Relaxed point defects in TbYSb2 (P4/mmm)

Each is one defect in a periodic cell, named by the atoms that it adds and removes. Nearby atoms may have rearranged, and its site needn't be the most stable one. Unless it was free, the lattice is the bulk crystal's, which may come from another functional.

One interstitial H atom (HSb4Tb2Y2), relaxed in r2SCAN with the lattice free:
9
Lattice="-4.4131 -4.3744 -0.0173 0 8.7487 0.0345 -0.0001 21.8472 -6.1234" pbc="T T T"
Tb -4.409 17.505 -6.121
Sb -2.212 19.705 -6.022
Sb -2.192 24.079 -6.005
Sb -4.409 8.739 -3.057
Sb -4.409 13.469 -3.118
Y -2.362 11.052 -2.929
Y -2.043 15.427 -2.912
H -4.409 3.074 -2.053
Tb -4.409 0.03 -0.017
